Relaxed surfaces of Sc6In2N (Fm-3m)

Miller indices refer to the conventional cell with roughly a = 8.9 Å. A slab's termination, or an adsorbate's site, needn't be the most stable one. Unless it was free, the lattice is the bulk crystal's, which may come from another functional.

A (111) slab (4 In, 2 N and 12 Sc atoms, net moment 7.3 μB), relaxed in r2SCAN:
18
Lattice="6.3685 0 0 -3.1842 5.5153 0 0 0 22.6998" pbc="T T F"
In 3.184 1.838 7.437
Sc 0 1.784 7.478
Sc -1.639 4.623 7.478
Sc 1.639 4.623 7.478
N 0 0 8.744
Sc 1.568 0.905 10.017
Sc 4.8 0.905 10.017
In 0 3.677 10.032
Sc 3.184 3.705 10.017
In 0 0 12.668
Sc -1.568 2.772 12.683
Sc 1.568 2.772 12.683
Sc 0 5.488 12.683
N 0 3.677 13.956
Sc 0 1.893 15.222
Sc -1.545 4.569 15.222
Sc 1.545 4.569 15.222
In 3.184 1.838 15.263

A (100) slab (6 In, 3 N and 18 Sc atoms, net moment 7.4 μB), relaxed in r2SCAN with the first 9 atoms held:
27
Lattice="6.3685 0 0 0 6.3685 0 0 0 26.2046" pbc="T T F"
Sc 1.625 1.625 11.953
Sc 4.743 1.625 11.953
N 3.184 3.184 11.953
Sc 1.625 4.743 11.953
Sc 4.743 4.743 11.953
In 3.184 0 14.205
In 0 3.184 14.205
Sc 3.184 3.184 14.158
Sc 0 0 14.251
N 0 0 7.454
Sc 1.535 1.535 7.491
Sc 4.834 1.535 7.491
Sc 1.535 4.834 7.491
Sc 4.834 4.834 7.491
Sc 0 0 9.719
In 3.184 0 9.679
In 0 3.184 9.679
Sc 3.184 3.184 9.737
N 0 0 16.468
Sc 1.561 1.561 16.5
Sc 4.808 1.561 16.5
Sc 1.561 4.808 16.5
Sc 4.808 4.808 16.5
In 3.184 0 18.578
In 0 3.184 18.578
Sc 0 0 18.673
Sc 3.184 3.184 18.829

A (110) slab (8 In, 4 N and 24 Sc atoms, net moment 1.8 μB), relaxed in r2SCAN:
36
Lattice="6.3685 0 0 0 9.0064 0 0 0 27.5711" pbc="T T F"
Sc 1.563 0 7.555
Sc 4.805 0 7.555
Sc 0 2.243 8.958
In 3.184 2.188 9.01
Sc 0 6.764 8.958
In 3.184 6.818 9.01
N 0 0 9.088
Sc 1.541 0 10.611
Sc 4.827 0 10.611
Sc 1.647 4.503 10.577
Sc 4.722 4.503 10.577
In 0 2.265 12.177
Sc 3.184 2.306 12.205
N 3.184 4.503 12.166
In 0 6.741 12.177
Sc 3.184 6.701 12.205
Sc 1.628 4.503 13.731
Sc 4.741 4.503 13.731
Sc 1.556 0 13.84
Sc 4.812 0 13.84
N 0 0 15.405
Sc 0 2.198 15.366
In 3.184 2.238 15.394
Sc 0 6.809 15.366
In 3.184 6.768 15.394
Sc 1.537 0 16.994
Sc 4.831 0 16.994
Sc 1.643 4.503 16.96
Sc 4.726 4.503 16.96
N 3.184 4.503 18.483
In 0 2.315 18.561
Sc 3.184 2.261 18.613
In 0 6.691 18.561
Sc 3.184 6.746 18.613
Sc 1.621 4.503 20.016
Sc 4.747 4.503 20.016

A (331) slab (10 In, 5 N and 30 Sc atoms, net moment 8.6 μB), relaxed in r2SCAN:
45
Lattice="6.3685 0 0 3.1842 13.8798 0 0 0 26.2" pbc="T T F"
Sc 4.703 13.538 7.561
Sc 8.034 13.538 7.561
Sc 6.368 2.118 8.499
In 3.184 2.155 8.474
N 3.184 13.875 9.095
Sc 3.184 11.668 9.424
Sc 1.637 4.766 9.507
Sc 4.732 4.766 9.507
In 6.368 11.763 9.499
Sc 3.184 7.291 10.428
In 6.368 7.279 10.502
Sc 1.55 0.348 10.555
Sc 4.819 0.348 10.555
N 3.184 5.143 11.014
In 6.368 2.931 11.55
Sc 3.184 2.984 11.532
Sc 4.827 9.878 11.541
Sc 7.91 9.878 11.541
Sc 1.628 5.485 12.513
Sc 4.74 5.485 12.513
In 3.184 12.389 12.625
Sc 6.368 12.363 12.639
N 6.368 10.227 13.1
In 3.184 8.066 13.575
Sc 6.368 8.091 13.561
Sc 1.556 1.09 13.687
Sc 4.813 1.09 13.687
In 3.184 3.644 14.65
Sc 6.368 3.59 14.668
Sc 4.827 10.577 14.659
Sc 7.91 10.577 14.659
N 6.368 1.431 15.186
Sc 1.634 6.227 15.645
Sc 4.734 6.227 15.645
In 6.368 13.175 15.698
Sc 3.184 13.163 15.772
Sc 1.547 1.808 16.693
Sc 4.821 1.808 16.693
In 6.368 8.692 16.701
Sc 3.184 8.786 16.776
N 3.184 6.579 17.105
In 6.368 4.42 17.727
Sc 3.184 4.457 17.701
Sc 1.666 6.916 18.639
Sc 4.703 6.916 18.639
